Relaxed structures: Os(0001) on TiC(001) (rock salt structure)

The metal film is strained to fit the substrate, and the learned potential PET-MAD placed it. DFT then relaxed the substrate's upper half and the film's two nearest planes, with the rest of the film rigid.

The substrate's slab alone (40 C and 40 Ti atoms), relaxed in r2SCAN+rVV10:
80
Lattice="3.0553 9.1659 0 -9.1659 3.0553 0 0 0 26.257" pbc="T T F"
C -4.583 1.527 5.5
C -1.527 1.527 5.5
C -7.638 4.582 5.5
C -4.583 4.582 5.5
C -1.527 4.582 5.5
C 1.528 4.582 5.5
C -4.583 7.637 5.5
C -1.527 7.637 5.5
C 1.528 7.637 5.5
C -4.583 10.693 5.5
Ti 0 0 5.599
Ti -6.11 3.055 5.599
Ti -3.055 3.055 5.599
Ti 0 3.055 5.599
Ti -6.11 6.11 5.599
Ti -3.055 6.11 5.599
Ti 0 6.11 5.599
Ti -6.11 9.166 5.599
Ti -3.055 9.166 5.599
Ti 0 9.166 5.599
C 0 0 7.687
Ti -4.583 1.528 7.687
Ti -1.528 1.528 7.687
C -6.111 3.055 7.687
C -3.055 3.055 7.687
C 0 3.055 7.687
Ti -7.638 4.583 7.687
Ti -4.583 4.583 7.687
Ti -1.528 4.583 7.687
Ti 1.528 4.583 7.687
C -6.111 6.111 7.687
C -3.055 6.111 7.687
C 0 6.111 7.687
Ti -4.583 7.638 7.687
Ti -1.528 7.638 7.687
Ti 1.528 7.638 7.687
C -6.111 9.166 7.687
C -3.055 9.166 7.687
C 0 9.166 7.687
Ti -4.583 10.694 7.687
Ti 0 0 9.823
C -4.583 1.528 9.841
C -1.528 1.528 9.841
Ti -6.111 3.055 9.823
Ti -3.055 3.055 9.823
Ti 0 3.055 9.823
C -7.638 4.583 9.841
C -4.583 4.583 9.841
C -1.528 4.583 9.841
C 1.528 4.583 9.841
Ti -6.111 6.111 9.823
Ti -3.055 6.111 9.823
Ti 0 6.111 9.823
C -4.583 7.638 9.841
C -1.528 7.638 9.841
C 1.528 7.638 9.841
Ti -6.111 9.166 9.823
Ti -3.055 9.166 9.823
Ti 0 9.166 9.823
C -4.583 10.694 9.841
Ti -4.583 1.528 11.922
Ti -1.528 1.528 11.922
Ti -7.638 4.583 11.922
Ti -4.583 4.583 11.922
Ti -1.528 4.583 11.922
Ti 1.528 4.583 11.922
Ti -4.583 7.638 11.922
Ti -1.528 7.638 11.922
Ti 1.528 7.638 11.922
Ti -4.583 10.694 11.922
C 0 0.001 12.025
C -6.111 3.056 12.025
C -3.056 3.056 12.025
C 0 3.056 12.025
C -6.111 6.112 12.025
C -3.056 6.112 12.025
C 0 6.112 12.025
C -6.111 9.167 12.025
C -3.056 9.167 12.025
C 0 9.167 12.025

The strained film alone (60 Os atoms), relaxed in r2SCAN+rVV10:
60
Lattice="3.0553 9.1659 0 -9.1659 3.0553 0 0 0 26.257" pbc="T T F"
Os -1.487 1.823 14.323
Os -4.134 2.026 14.323
Os -0.061 4.063 14.323
Os -2.709 4.267 14.323
Os -5.357 4.471 14.323
Os -8.005 4.674 14.323
Os 1.365 6.304 14.323
Os -1.283 6.507 14.323
Os -3.931 6.711 14.323
Os -6.579 6.915 14.323
Os 2.791 8.544 14.323
Os 0.143 8.748 14.323
Os -2.505 8.952 14.323
Os -5.153 9.155 14.323
Os -3.727 11.396 14.323
Os -0.12 2.506 16.436
Os -2.767 2.71 16.436
Os -5.415 2.914 16.436
Os -8.063 3.117 16.436
Os 1.306 4.747 16.436
Os -1.342 4.95 16.436
Os -3.99 5.154 16.436
Os -6.638 5.358 16.436
Os 0.084 7.191 16.436
Os -2.564 7.395 16.436
Os -5.212 7.598 16.436
Os 1.51 9.432 16.436
Os -1.138 9.635 16.436
Os -3.786 9.839 16.436
Os -6.434 10.043 16.436
Os -1.491 1.821 18.605
Os -4.139 2.025 18.605
Os -0.065 4.061 18.605
Os -2.713 4.265 18.605
Os -5.361 4.469 18.605
Os -8.009 4.673 18.605
Os 1.36 6.302 18.605
Os -1.287 6.506 18.605
Os -3.935 6.709 18.605
Os -6.583 6.913 18.605
Os 2.786 8.543 18.605
Os 0.138 8.746 18.605
Os -2.51 8.95 18.605
Os -5.158 9.154 18.605
Os -3.732 11.394 18.605
Os -0.133 2.5 20.76
Os -2.781 2.704 20.76
Os -5.429 2.907 20.76
Os -8.077 3.111 20.76
Os 1.293 4.74 20.76
Os -1.355 4.944 20.76
Os -4.003 5.148 20.76
Os -6.651 5.351 20.76
Os 0.07 7.185 20.76
Os -2.577 7.388 20.76
Os -5.225 7.592 20.76
Os 1.496 9.425 20.76
Os -1.152 9.629 20.76
Os -3.8 9.833 20.76
Os -6.448 10.036 20.76
